Relaxed structures from a DFT study of Os on Mo's site in free-standing monolayer 2H-MoSe2

They can include metastable forms and reference structures, such as a clean host or a free molecule. Learned potentials proposed many of the starting structures, and made any amorphous part.

A slab (Mo35OsSe72, charge -1, net moment 3 μB), relaxed in r2SCAN+rVV10:
108
Lattice="19.822 0 0 -9.911 17.1663 0 0 0 19" pbc="T T F"
Se 6.595 1.9 7.846
Se 9.906 1.906 7.843
Se 13.211 1.908 7.843
Se 16.517 1.905 7.847
Se -1.647 4.797 7.825
Se 1.64 4.828 7.795
Se 4.94 4.761 7.847
Se 8.249 4.762 7.847
Se 11.559 4.767 7.845
Se 14.87 4.772 7.849
Se -3.305 7.639 7.843
Se 3.303 7.64 7.844
Se 6.602 7.624 7.843
Se 9.907 7.626 7.844
Se 13.213 7.629 7.844
Se -0.003 7.65 7.845
Se -4.953 10.492 7.843
Se -1.647 10.496 7.839
Se 1.652 10.496 7.84
Se 4.952 10.489 7.842
Se 8.256 10.484 7.843
Se 11.564 10.492 7.848
Se -3.288 13.341 7.844
Se 3.296 13.346 7.839
Se 6.597 13.34 7.848
Se 9.912 13.345 7.841
Se -6.595 13.354 7.84
Se 0.005 13.35 7.84
Se -4.897 16.175 7.792
Se -1.638 16.208 7.844
Se 1.652 16.21 7.842
Se 4.94 16.205 7.845
Se 8.193 16.171 7.805
Se -0.003 1.836 7.941
Se 3.262 1.883 7.881
Se -8.279 16.245 7.911
Mo 4.95 2.858 9.5
Mo 8.253 2.852 9.5
Mo 11.557 2.859 9.5
Mo 14.861 2.86 9.5
Mo 18.129 2.928 9.5
Mo 1.639 3.009 9.5
Mo -3.295 5.736 9.5
Mo 0.004 5.745 9.5
Mo 3.285 5.735 9.5
Mo 6.595 5.719 9.5
Mo 9.905 5.718 9.5
Mo 13.212 5.722 9.5
Mo -4.958 8.588 9.5
Mo -1.655 8.598 9.5
Mo 1.652 8.598 9.5
Mo 4.955 8.587 9.5
Mo 8.254 8.578 9.5
Mo 11.56 8.581 9.5
Mo -6.598 11.449 9.5
Mo -3.295 11.438 9.5
Mo 0.003 11.447 9.5
Mo 3.301 11.444 9.5
Mo 6.602 11.435 9.5
Mo 9.904 11.44 9.5
Mo -4.929 14.305 9.5
Mo -1.639 14.299 9.5
Mo 1.651 14.303 9.5
Mo 4.938 14.296 9.5
Mo 8.25 14.294 9.5
Mo 11.571 14.27 9.5
Os 9.759 17.018 9.5
Mo -6.471 17.078 9.5
Mo -3.296 17.146 9.5
Mo 6.591 17.148 9.5
Mo 0.007 17.164 9.5
Mo 3.297 17.164 9.5
Se -0.003 1.836 11.059
Se 3.262 1.883 11.119
Se -8.279 16.245 11.088
Se 6.595 1.9 11.154
Se 9.906 1.906 11.157
Se 13.211 1.908 11.157
Se 16.517 1.905 11.153
Se -1.647 4.797 11.175
Se 1.64 4.828 11.205
Se 4.94 4.761 11.153
Se 8.249 4.762 11.153
Se 11.559 4.767 11.155
Se 14.87 4.772 11.151
Se -3.305 7.639 11.157
Se 3.303 7.64 11.156
Se 6.602 7.624 11.157
Se 9.907 7.626 11.156
Se 13.213 7.629 11.155
Se -0.003 7.65 11.155
Se -4.953 10.492 11.157
Se -1.647 10.496 11.16
Se 1.652 10.496 11.16
Se 4.952 10.489 11.158
Se 8.256 10.484 11.157
Se 11.564 10.492 11.152
Se -3.288 13.341 11.156
Se 3.296 13.346 11.161
Se 6.597 13.34 11.152
Se 9.913 13.345 11.159
Se -6.595 13.354 11.16
Se 0.005 13.35 11.16
Se -4.897 16.175 11.208
Se -1.638 16.208 11.156
Se 1.652 16.21 11.158
Se 4.94 16.205 11.155
Se 8.193 16.171 11.195

A slab (Mo35OsSe72, charge -1, net moment 1 μB), relaxed in r2SCAN+rVV10:
108
Lattice="19.822 0 0 -9.911 17.1663 0 0 0 19" pbc="T T F"
Se 3.351 1.939 7.827
Se 6.63 1.91 7.843
Se 9.926 1.907 7.838
Se 13.23 1.901 7.838
Se -1.635 4.789 7.806
Se 1.65 4.77 7.82
Se 4.964 4.789 7.842
Se 8.27 4.772 7.839
Se 11.578 4.767 7.841
Se 14.887 4.76 7.847
Se -3.305 7.636 7.841
Se -0.001 7.63 7.846
Se 3.297 7.629 7.837
Se 6.61 7.633 7.84
Se 9.918 7.632 7.841
Se 13.221 7.631 7.839
Se -4.964 10.503 7.84
Se -1.661 10.494 7.836
Se 1.639 10.488 7.836
Se 4.939 10.478 7.838
Se 8.255 10.489 7.838
Se 11.561 10.5 7.846
Se -0.012 13.348 7.837
Se 3.279 13.336 7.834
Se 6.572 13.318 7.843
Se -6.624 13.38 7.837
Se -3.314 13.359 7.845
Se 9.905 13.355 7.844
Se 8.153 16.126 7.772
Se -4.933 16.215 7.812
Se -1.646 16.212 7.835
Se 1.644 16.205 7.838
Se 4.923 16.189 7.84
Se 16.549 1.878 7.86
Se -8.285 16.296 7.918
Se 0.019 1.763 7.972
Mo 3.424 0.07 9.497
Mo 14.88 2.845 9.497
Mo -1.658 2.95 9.499
Mo 1.751 2.904 9.498
Mo 4.984 2.883 9.496
Mo 8.28 2.865 9.495
Mo 11.578 2.857 9.495
Mo -3.28 5.728 9.497
Mo 0.003 5.715 9.497
Mo 3.29 5.732 9.496
Mo 6.62 5.731 9.495
Mo 9.922 5.723 9.495
Mo 13.229 5.722 9.496
Mo -4.958 8.593 9.496
Mo -1.656 8.592 9.496
Mo 1.651 8.588 9.496
Mo 4.948 8.578 9.495
Mo 8.263 8.586 9.496
Mo 11.569 8.586 9.496
Mo -3.309 11.448 9.496
Mo -0.011 11.443 9.495
Mo 3.287 11.436 9.496
Mo 6.591 11.42 9.497
Mo 9.899 11.447 9.497
Mo -6.611 11.466 9.497
Mo -8.265 14.317 9.499
Mo -4.967 14.326 9.496
Mo -1.653 14.309 9.495
Mo 1.638 14.296 9.495
Mo 4.918 14.283 9.497
Mo 8.215 14.285 9.499
Os 9.687 16.904 9.501
Mo 6.594 17.088 9.499
Mo -3.292 17.153 9.495
Mo 0.002 17.163 9.495
Mo 3.291 17.157 9.496
Se 0.02 1.765 11.027
Se 6.631 1.91 11.147
Se 16.547 1.879 11.137
Se 4.965 4.789 11.149
Se 11.577 4.767 11.149
Se 14.886 4.76 11.146
Se -0.001 7.631 11.146
Se 11.561 10.499 11.148
Se -3.313 13.359 11.146
Se -8.282 16.296 11.081
Se 3.353 1.94 11.167
Se 9.925 1.907 11.151
Se 13.229 1.901 11.154
Se -1.636 4.791 11.189
Se 1.651 4.771 11.174
Se 8.271 4.771 11.151
Se -3.305 7.637 11.151
Se 3.298 7.63 11.155
Se 6.61 7.633 11.151
Se 9.918 7.631 11.151
Se 13.221 7.631 11.152
Se -4.963 10.503 11.152
Se -1.66 10.494 11.154
Se 1.638 10.488 11.154
Se 4.938 10.477 11.154
Se 8.254 10.487 11.155
Se -0.012 13.348 11.153
Se 3.277 13.335 11.158
Se 6.571 13.317 11.152
Se -6.622 13.379 11.157
Se 9.905 13.354 11.153
Se 8.15 16.125 11.228
Se -4.931 16.215 11.18
Se -1.645 16.212 11.155
Se 1.642 16.205 11.153
Se 4.92 16.188 11.154

A slab (Mo35OsSe72, charge -1, net moment 3 μB), relaxed in HSE06:
108
Lattice="19.6876 0 0 -9.8438 17.05 0 0 0 19" pbc="T T F"
Se 9.844 1.894 7.85
Se 13.129 1.895 7.85
Se -1.637 4.789 7.816
Se 1.625 4.805 7.795
Se -3.285 7.597 7.85
Se 6.558 7.571 7.85
Se -4.922 10.426 7.849
Se -1.637 10.43 7.846
Se 1.64 10.428 7.846
Se 4.916 10.414 7.848
Se 8.2 10.409 7.85
Se 9.845 13.25 7.849
Se 0.006 13.261 7.847
Se 3.273 13.254 7.846
Se 8.129 16.045 7.808
Se -4.85 16.06 7.792
Se 1.642 16.101 7.849
Se 4.9 16.088 7.848
Se 3.239 1.872 7.893
Se 6.554 1.887 7.853
Se 16.417 1.882 7.865
Se 4.905 4.729 7.855
Se 8.195 4.729 7.854
Se 11.485 4.734 7.852
Se 14.774 4.738 7.857
Se -0.004 7.607 7.852
Se 3.28 7.59 7.851
Se 9.842 7.572 7.851
Se 13.125 7.578 7.851
Se 11.486 10.419 7.855
Se 6.547 13.239 7.853
Se -6.555 13.267 7.852
Se -3.264 13.251 7.85
Se -8.208 16.138 7.912
Se -1.621 16.099 7.851
Se -0.01 1.802 7.968
Mo 9.855 0 9.5
Mo 4.922 2.84 9.5
Mo 8.201 2.832 9.5
Mo 11.485 2.839 9.5
Mo 14.764 2.838 9.5
Mo -1.673 2.956 9.5
Mo 1.627 3.009 9.5
Mo -3.271 5.709 9.5
Mo -0.001 5.717 9.5
Mo 3.261 5.7 9.5
Mo 6.551 5.681 9.5
Mo 9.841 5.678 9.5
Mo 13.127 5.685 9.5
Mo -4.927 8.535 9.5
Mo -1.645 8.548 9.5
Mo 1.642 8.545 9.5
Mo 4.922 8.527 9.5
Mo 8.2 8.517 9.5
Mo 11.483 8.521 9.5
Mo -6.557 11.372 9.5
Mo -3.274 11.364 9.5
Mo 0.003 11.373 9.5
Mo 3.278 11.366 9.5
Mo 6.555 11.35 9.5
Mo 9.837 11.36 9.5
Mo -4.892 14.206 9.5
Mo -1.626 14.204 9.5
Mo 1.642 14.206 9.5
Mo 4.903 14.196 9.5
Mo 8.186 14.187 9.5
Mo 11.486 14.188 9.5
Os 9.693 16.846 9.5
Mo -6.407 16.954 9.5
Mo -3.266 17.03 9.5
Mo 3.277 17.047 9.5
Mo 6.546 16.996 9.5
Se -0.01 1.802 11.031
Se 3.239 1.873 11.107
Se 6.554 1.887 11.147
Se 16.417 1.881 11.135
Se 4.905 4.729 11.145
Se 8.195 4.73 11.146
Se 11.485 4.734 11.148
Se 14.774 4.738 11.143
Se -0.004 7.607 11.148
Se 3.28 7.59 11.149
Se 6.558 7.571 11.15
Se 9.842 7.572 11.149
Se 13.124 7.578 11.149
Se 8.2 10.41 11.15
Se 11.485 10.419 11.145
Se 6.546 13.239 11.147
Se -6.555 13.267 11.148
Se -3.264 13.251 11.15
Se -8.207 16.137 11.088
Se -1.621 16.099 11.149
Se 9.844 1.894 11.15
Se 13.129 1.895 11.15
Se -1.637 4.789 11.183
Se 1.625 4.805 11.205
Se -3.285 7.597 11.15
Se -4.922 10.426 11.151
Se -1.637 10.43 11.154
Se 1.64 10.428 11.153
Se 4.917 10.414 11.152
Se 9.845 13.25 11.151
Se 0.006 13.261 11.153
Se 3.273 13.254 11.154
Se 8.129 16.045 11.192
Se -4.85 16.06 11.208
Se 1.643 16.101 11.151
Se 4.9 16.088 11.152

A slab (Mo35OsSe72, charge -1, net moment 1 μB), relaxed in HSE06:
108
Lattice="19.6876 0 0 -9.8438 17.05 0 0 0 19" pbc="T T F"
Se 9.844 1.892 7.85
Se -1.638 4.787 7.816
Se 1.624 4.804 7.795
Se -3.286 7.596 7.85
Se -4.922 10.425 7.849
Se -1.637 10.428 7.846
Se 1.64 10.426 7.846
Se 4.916 10.413 7.848
Se 8.2 10.409 7.85
Se 9.845 13.25 7.849
Se 0.007 13.259 7.846
Se 3.273 13.253 7.846
Se 8.131 16.045 7.811
Se -4.844 16.056 7.791
Se 1.643 16.099 7.849
Se 4.898 16.086 7.847
Se 3.239 1.869 7.893
Se 6.554 1.885 7.854
Se 13.129 1.894 7.85
Se 16.416 1.878 7.865
Se 4.905 4.728 7.855
Se 8.195 4.728 7.854
Se 11.485 4.733 7.852
Se 14.774 4.737 7.857
Se -0.005 7.606 7.853
Se 3.28 7.588 7.851
Se 6.557 7.57 7.85
Se 9.841 7.571 7.851
Se 13.124 7.577 7.851
Se 11.485 10.419 7.855
Se -3.262 13.248 7.85
Se 6.545 13.237 7.853
Se -6.555 13.267 7.852
Se -8.202 16.136 7.91
Se -1.619 16.097 7.85
Se -0.012 1.799 7.97
Mo 4.923 2.839 9.5
Mo 8.201 2.831 9.5
Mo 11.485 2.837 9.5
Mo 14.763 2.838 9.5
Mo -1.676 2.955 9.5
Mo 1.627 3.009 9.5
Mo -3.272 5.707 9.5
Mo -0.003 5.715 9.5
Mo 3.26 5.699 9.5
Mo 6.551 5.68 9.5
Mo 9.841 5.677 9.5
Mo 13.126 5.684 9.5
Mo -4.928 8.534 9.5
Mo -1.646 8.546 9.5
Mo 1.641 8.543 9.5
Mo 4.921 8.526 9.5
Mo 8.199 8.516 9.5
Mo 11.482 8.52 9.5
Mo 6.555 11.349 9.5
Mo -6.558 11.371 9.5
Mo -3.273 11.362 9.5
Mo 0.003 11.371 9.5
Mo 3.278 11.365 9.5
Mo 9.836 11.359 9.5
Mo -4.89 14.204 9.5
Mo -1.624 14.202 9.5
Mo 1.642 14.204 9.5
Mo 4.902 14.195 9.5
Mo 8.183 14.186 9.5
Mo 11.487 14.191 9.5
Os 9.699 16.837 9.5
Mo -6.398 16.949 9.5
Mo -3.264 17.027 9.5
Mo 0.012 17.048 9.5
Mo 3.277 17.045 9.5
Mo 6.544 16.993 9.5
Se -0.012 1.798 11.03
Se 3.239 1.869 11.107
Se 6.554 1.885 11.146
Se 13.129 1.894 11.15
Se 16.416 1.878 11.135
Se 4.905 4.728 11.145
Se 8.195 4.728 11.146
Se 11.485 4.733 11.148
Se 14.774 4.737 11.143
Se -0.005 7.606 11.147
Se 3.28 7.588 11.149
Se 6.557 7.57 11.15
Se 9.841 7.571 11.149
Se 13.124 7.577 11.149
Se 11.485 10.418 11.145
Se -3.262 13.248 11.15
Se 6.545 13.237 11.148
Se -6.555 13.267 11.148
Se -8.202 16.137 11.09
Se -1.619 16.097 11.149
Se 9.844 1.892 11.15
Se -1.638 4.787 11.184
Se 1.624 4.804 11.204
Se -3.286 7.596 11.15
Se -4.922 10.425 11.151
Se -1.637 10.428 11.154
Se 1.64 10.426 11.154
Se 4.916 10.413 11.152
Se 8.2 10.409 11.15
Se 9.845 13.25 11.151
Se 0.007 13.259 11.154
Se 3.273 13.252 11.154
Se 8.131 16.045 11.189
Se -4.844 16.056 11.209
Se 1.643 16.099 11.152
Se 4.898 16.086 11.153

A slab (Mo35OsSe72, charge -2), relaxed in r2SCAN+rVV10:
108
Lattice="19.822 0 0 -9.911 17.1663 0 0 0 19" pbc="T T F"
Se 3.342 1.911 7.843
Se 6.624 1.906 7.848
Se 9.915 1.908 7.843
Se 13.206 1.906 7.847
Se 16.489 1.91 7.841
Se -1.639 4.752 7.822
Se 1.648 4.752 7.823
Se 4.96 4.782 7.846
Se 8.263 4.774 7.845
Se 11.568 4.774 7.845
Se 14.871 4.782 7.846
Se -3.294 7.623 7.843
Se 3.303 7.624 7.843
Se 6.611 7.639 7.846
Se 9.915 7.642 7.847
Se 13.219 7.639 7.845
Se -4.943 10.488 7.841
Se -1.644 10.478 7.84
Se 1.651 10.478 7.84
Se 4.951 10.488 7.841
Se 8.262 10.51 7.849
Se 11.568 10.51 7.849
Se -3.285 13.338 7.845
Se 0.003 13.336 7.84
Se 3.292 13.337 7.845
Se -6.586 13.354 7.843
Se 6.593 13.352 7.843
Se -8.159 16.225 7.849
Se -4.892 16.191 7.815
Se -1.633 16.202 7.84
Se 1.641 16.202 7.84
Se 4.9 16.19 7.816
Se 8.165 16.223 7.847
Se 0.004 7.609 7.851
Se 9.915 13.383 7.855
Se 0.004 1.699 8.003
Mo 3.459 0.02 9.501
Mo 16.372 0.02 9.5
Mo 1.73 2.892 9.5
Mo 4.976 2.878 9.5
Mo 8.272 2.866 9.499
Mo 11.559 2.866 9.499
Mo 14.854 2.876 9.499
Mo 18.1 2.892 9.5
Mo -3.278 5.721 9.499
Mo 0.004 5.691 9.499
Mo 3.287 5.722 9.499
Mo 6.613 5.733 9.499
Mo 9.915 5.729 9.499
Mo 13.218 5.732 9.499
Mo -4.944 8.585 9.499
Mo -1.647 8.577 9.499
Mo 1.655 8.577 9.499
Mo 4.952 8.585 9.499
Mo 8.262 8.598 9.5
Mo 11.569 8.598 9.499
Mo -6.586 11.446 9.5
Mo -3.289 11.431 9.499
Mo 0.004 11.43 9.498
Mo 3.296 11.431 9.499
Mo 6.594 11.445 9.5
Mo 9.915 11.467 9.501
Mo -8.21 14.321 9.501
Mo -4.926 14.305 9.5
Mo -1.636 14.295 9.499
Mo 1.643 14.295 9.499
Mo 4.933 14.304 9.5
Mo 8.216 14.32 9.501
Os 9.913 16.798 9.502
Mo -3.278 17.143 9.499
Mo 3.286 17.144 9.499
Mo 0.004 17.161 9.499
Se 0.004 1.7 10.998
Se 0.004 7.61 11.146
Se 9.915 13.382 11.147
Se 3.342 1.912 11.157
Se 6.625 1.906 11.15
Se 9.916 1.908 11.154
Se 13.206 1.906 11.151
Se 16.488 1.911 11.158
Se -1.639 4.753 11.176
Se 1.648 4.754 11.177
Se 4.96 4.783 11.153
Se 8.264 4.774 11.153
Se 11.568 4.774 11.153
Se 14.871 4.782 11.152
Se -3.294 7.623 11.155
Se 3.302 7.624 11.155
Se 6.611 7.639 11.153
Se 9.916 7.641 11.152
Se 13.22 7.639 11.153
Se -4.942 10.488 11.157
Se -1.643 10.478 11.157
Se 1.65 10.478 11.158
Se 4.95 10.488 11.157
Se 8.262 10.509 11.151
Se 11.569 10.509 11.151
Se -3.284 13.337 11.153
Se 0.004 13.336 11.157
Se 3.291 13.337 11.153
Se -6.585 13.354 11.158
Se 6.592 13.352 11.158
Se -8.157 16.225 11.154
Se -4.891 16.191 11.185
Se -1.632 16.202 11.158
Se 1.641 16.202 11.158
Se 4.899 16.19 11.183
Se 8.164 16.223 11.155

A slab (Mo35OsSe72, charge -2, net moment 2 μB), relaxed in r2SCAN+rVV10:
108
Lattice="19.822 0 0 -9.911 17.1663 0 0 0 19" pbc="T T F"
Se 3.308 1.902 7.846
Se 6.614 1.906 7.844
Se 9.91 1.908 7.845
Se 16.478 1.927 7.839
Se 1.636 4.747 7.841
Se -1.661 4.787 7.813
Se 4.951 4.764 7.849
Se 8.258 4.773 7.847
Se 11.558 4.776 7.844
Se 14.857 4.785 7.849
Se -3.303 7.636 7.843
Se 3.299 7.619 7.847
Se 6.607 7.636 7.847
Se 9.908 7.642 7.847
Se 13.212 7.641 7.845
Se -4.943 10.488 7.843
Se -1.641 10.485 7.843
Se 1.655 10.485 7.842
Se 4.952 10.49 7.846
Se 11.563 10.506 7.843
Se -6.57 13.335 7.847
Se -3.275 13.34 7.84
Se 0.009 13.343 7.843
Se 6.581 13.357 7.812
Se -8.13 16.161 7.768
Se -4.911 16.202 7.85
Se -1.631 16.206 7.842
Se 1.654 16.209 7.843
Se 4.948 16.207 7.818
Se -0.05 1.826 7.934
Se 13.198 1.904 7.85
Se 0 7.62 7.851
Se 8.259 10.513 7.851
Se 3.303 13.351 7.851
Se 9.922 13.388 7.86
Se 8.355 16.29 7.966
Mo 16.42 0.046 9.5
Mo 1.662 2.86 9.5
Mo 4.961 2.854 9.5
Mo 8.261 2.862 9.5
Mo 11.551 2.87 9.5
Mo 14.841 2.876 9.5
Mo 18.064 2.94 9.5
Mo -3.291 5.735 9.499
Mo -0.018 5.706 9.499
Mo 3.291 5.708 9.5
Mo 6.603 5.725 9.5
Mo 9.91 5.731 9.5
Mo 13.203 5.736 9.5
Mo -4.952 8.589 9.499
Mo -1.651 8.584 9.499
Mo 1.651 8.583 9.5
Mo 4.951 8.582 9.5
Mo 8.258 8.6 9.5
Mo 11.562 8.598 9.499
Mo -6.591 11.436 9.5
Mo -3.289 11.438 9.5
Mo 0.008 11.436 9.5
Mo 3.299 11.439 9.5
Mo 6.595 11.462 9.5
Mo 9.919 11.462 9.5
Mo -8.19 14.338 9.5
Mo -4.914 14.287 9.5
Mo -1.634 14.299 9.5
Mo 1.649 14.303 9.5
Mo 4.956 14.317 9.5
Mo 8.193 14.253 9.5
Os -9.588 17.056 9.5
Mo -6.576 17.144 9.5
Mo 3.306 17.143 9.5
Mo -3.271 17.161 9.5
Mo 0.007 17.163 9.5
Se 8.355 16.29 11.034
Se -0.05 1.826 11.066
Se 13.198 1.904 11.15
Se 0 7.62 11.148
Se 8.26 10.513 11.149
Se 3.303 13.351 11.149
Se 9.922 13.388 11.14
Se 3.307 1.902 11.154
Se 6.614 1.906 11.156
Se 9.91 1.908 11.155
Se 16.478 1.928 11.16
Se 1.635 4.748 11.158
Se -1.661 4.788 11.186
Se 4.951 4.764 11.15
Se 8.258 4.774 11.152
Se 11.558 4.777 11.155
Se 14.857 4.786 11.15
Se -3.304 7.636 11.156
Se 3.299 7.619 11.152
Se 6.607 7.636 11.152
Se 9.909 7.642 11.152
Se 13.212 7.641 11.153
Se -4.943 10.487 11.156
Se -1.641 10.484 11.157
Se 1.655 10.485 11.158
Se 4.953 10.49 11.153
Se 11.563 10.506 11.156
Se -6.57 13.335 11.153
Se -3.276 13.339 11.16
Se 0.009 13.342 11.158
Se 6.581 13.356 11.188
Se -8.13 16.16 11.232
Se -4.911 16.202 11.15
Se -1.631 16.206 11.158
Se 1.654 16.208 11.157
Se 4.949 16.207 11.182

A slab (Mo35OsSe72, charge -2), relaxed in r2SCAN+rVV10:
108
Lattice="19.822 0 0 -9.911 17.1663 0 0 0 19" pbc="T T F"
Se 3.336 1.914 7.841
Se 6.618 1.909 7.849
Se 9.908 1.911 7.845
Se 13.199 1.909 7.849
Se 16.48 1.914 7.842
Se -1.647 4.755 7.823
Se 1.641 4.755 7.823
Se 4.953 4.785 7.847
Se 8.256 4.778 7.846
Se 11.56 4.778 7.846
Se 14.863 4.785 7.847
Se -3.301 7.626 7.844
Se 3.296 7.627 7.844
Se 6.604 7.643 7.846
Se 9.908 7.645 7.847
Se 13.212 7.643 7.846
Se -4.95 10.491 7.842
Se -1.65 10.481 7.841
Se 1.644 10.481 7.841
Se 4.944 10.491 7.842
Se 8.255 10.514 7.849
Se 11.561 10.514 7.849
Se -3.291 13.34 7.846
Se -0.003 13.339 7.841
Se 3.285 13.34 7.846
Se -6.592 13.356 7.842
Se 6.586 13.357 7.842
Se -8.163 16.228 7.846
Se -4.898 16.193 7.816
Se -1.64 16.205 7.841
Se 1.634 16.205 7.841
Se 4.893 16.193 7.816
Se 8.158 16.228 7.846
Se -0.003 7.612 7.852
Se 9.908 13.387 7.855
Se -0.003 1.703 8.004
Mo 3.453 0.025 9.5
Mo 16.364 0.024 9.5
Mo 1.724 2.894 9.5
Mo 4.97 2.88 9.5
Mo 8.264 2.869 9.5
Mo 11.552 2.869 9.5
Mo 14.847 2.88 9.5
Mo 18.093 2.894 9.5
Mo -3.286 5.724 9.5
Mo -0.003 5.694 9.5
Mo 3.28 5.725 9.5
Mo 6.606 5.736 9.5
Mo 9.908 5.732 9.5
Mo 13.21 5.736 9.5
Mo -4.951 8.588 9.5
Mo -1.654 8.58 9.5
Mo 1.648 8.58 9.5
Mo 4.945 8.589 9.5
Mo 8.255 8.602 9.5
Mo 11.561 8.602 9.5
Mo -6.593 11.449 9.5
Mo -3.296 11.434 9.5
Mo -0.003 11.433 9.5
Mo 3.29 11.434 9.5
Mo 6.587 11.449 9.5
Mo 9.908 11.471 9.5
Mo -8.215 14.325 9.5
Mo -4.932 14.307 9.5
Mo -1.642 14.298 9.5
Mo 1.636 14.298 9.5
Mo 4.926 14.307 9.5
Mo 8.209 14.325 9.5
Os 9.909 16.801 9.5
Mo -3.285 17.146 9.5
Mo 3.279 17.146 9.5
Mo -0.003 17.164 9.5
Se -0.003 1.703 10.996
Se -0.003 7.612 11.147
Se 9.908 13.387 11.145
Se 3.336 1.914 11.159
Se 6.618 1.909 11.151
Se 9.908 1.911 11.155
Se 13.198 1.909 11.151
Se 16.48 1.914 11.158
Se -1.647 4.755 11.177
Se 1.641 4.755 11.177
Se 4.953 4.786 11.153
Se 8.256 4.778 11.154
Se 11.56 4.778 11.154
Se 14.863 4.785 11.153
Se -3.301 7.626 11.156
Se 3.296 7.627 11.156
Se 6.604 7.643 11.154
Se 9.908 7.645 11.152
Se 13.212 7.643 11.154
Se -4.95 10.491 11.158
Se -1.65 10.481 11.159
Se 1.644 10.481 11.159
Se 4.944 10.491 11.158
Se 8.255 10.514 11.151
Se 11.561 10.514 11.151
Se -3.291 13.34 11.154
Se -0.003 13.339 11.159
Se 3.285 13.34 11.154
Se -6.592 13.356 11.158
Se 6.586 13.357 11.158
Se -8.163 16.228 11.154
Se -4.898 16.193 11.184
Se -1.64 16.205 11.159
Se 1.634 16.205 11.159
Se 4.892 16.193 11.184
Se 8.158 16.228 11.154

A slab (Mo35OsSe72, charge -2, net moment 4 μB), relaxed in r2SCAN+rVV10:
108
Lattice="19.822 0 0 -9.911 17.1663 0 0 0 19" pbc="T T F"
Se 6.604 1.9 7.846
Se 9.912 1.903 7.844
Se 13.22 1.9 7.846
Se -1.641 4.824 7.798
Se 1.643 4.824 7.798
Se 4.943 4.762 7.849
Se 8.255 4.764 7.848
Se 11.569 4.764 7.848
Se 14.88 4.762 7.849
Se -3.305 7.642 7.846
Se 3.306 7.642 7.845
Se 6.606 7.629 7.845
Se 9.912 7.63 7.846
Se 13.217 7.629 7.845
Se 0.001 7.652 7.846
Se -4.953 10.495 7.842
Se -1.648 10.495 7.839
Se 1.649 10.495 7.839
Se 4.954 10.494 7.841
Se 8.258 10.498 7.848
Se 11.565 10.498 7.848
Se -3.286 13.338 7.842
Se 0.001 13.345 7.838
Se 3.287 13.338 7.842
Se -6.595 13.357 7.849
Se 6.596 13.356 7.848
Se 9.911 13.362 7.842
Se -4.879 16.171 7.787
Se -1.638 16.204 7.842
Se 1.639 16.204 7.842
Se 4.881 16.171 7.787
Se 3.276 1.882 7.878
Se 16.548 1.882 7.878
Se -8.205 16.227 7.86
Se 8.206 16.226 7.86
Se 0 1.812 7.963
Mo 4.96 2.856 9.5
Mo 8.26 2.853 9.5
Mo 11.564 2.853 9.5
Mo 14.864 2.855 9.5
Mo -1.653 3 9.5
Mo 1.655 3 9.5
Mo -3.285 5.738 9.5
Mo 0.001 5.749 9.5
Mo 3.286 5.738 9.5
Mo 6.601 5.722 9.5
Mo 9.912 5.721 9.5
Mo 13.223 5.722 9.5
Mo -4.957 8.592 9.5
Mo -1.652 8.601 9.5
Mo 1.654 8.601 9.5
Mo 4.958 8.592 9.5
Mo 8.26 8.584 9.5
Mo 11.564 8.585 9.5
Mo -6.596 11.448 9.5
Mo -3.295 11.437 9.5
Mo 0 11.445 9.5
Mo 3.296 11.437 9.5
Mo 6.597 11.447 9.5
Mo 9.912 11.453 9.5
Mo -8.248 14.302 9.5
Mo -4.917 14.307 9.5
Mo -1.639 14.295 9.5
Mo 1.64 14.295 9.5
Mo 4.918 14.306 9.5
Mo 8.248 14.301 9.5
Os 9.911 16.967 9.5
Mo -6.446 17.072 9.5
Mo -3.29 17.142 9.5
Mo 3.291 17.142 9.5
Mo 6.449 17.071 9.5
Mo 0.001 17.16 9.5
Se 0.001 1.812 11.037
Se 3.276 1.882 11.121
Se 16.548 1.882 11.122
Se -8.206 16.227 11.14
Se 8.206 16.226 11.14
Se 6.604 1.9 11.154
Se 9.912 1.903 11.157
Se 13.22 1.9 11.154
Se -1.641 4.824 11.202
Se 1.643 4.824 11.202
Se 4.943 4.762 11.151
Se 8.255 4.764 11.152
Se 11.568 4.764 11.152
Se 14.88 4.762 11.151
Se -3.305 7.642 11.155
Se 3.306 7.642 11.155
Se 6.606 7.629 11.155
Se 9.912 7.63 11.155
Se 13.217 7.629 11.155
Se 0.001 7.652 11.154
Se -4.953 10.495 11.159
Se -1.648 10.495 11.162
Se 1.649 10.495 11.162
Se 4.954 10.494 11.159
Se 8.258 10.498 11.153
Se 11.565 10.498 11.153
Se -3.286 13.338 11.158
Se 0.001 13.345 11.162
Se 3.287 13.338 11.158
Se -6.595 13.357 11.152
Se 6.596 13.356 11.152
Se 9.911 13.362 11.158
Se -4.879 16.171 11.213
Se -1.638 16.204 11.158
Se 1.639 16.204 11.158
Se 4.881 16.171 11.213
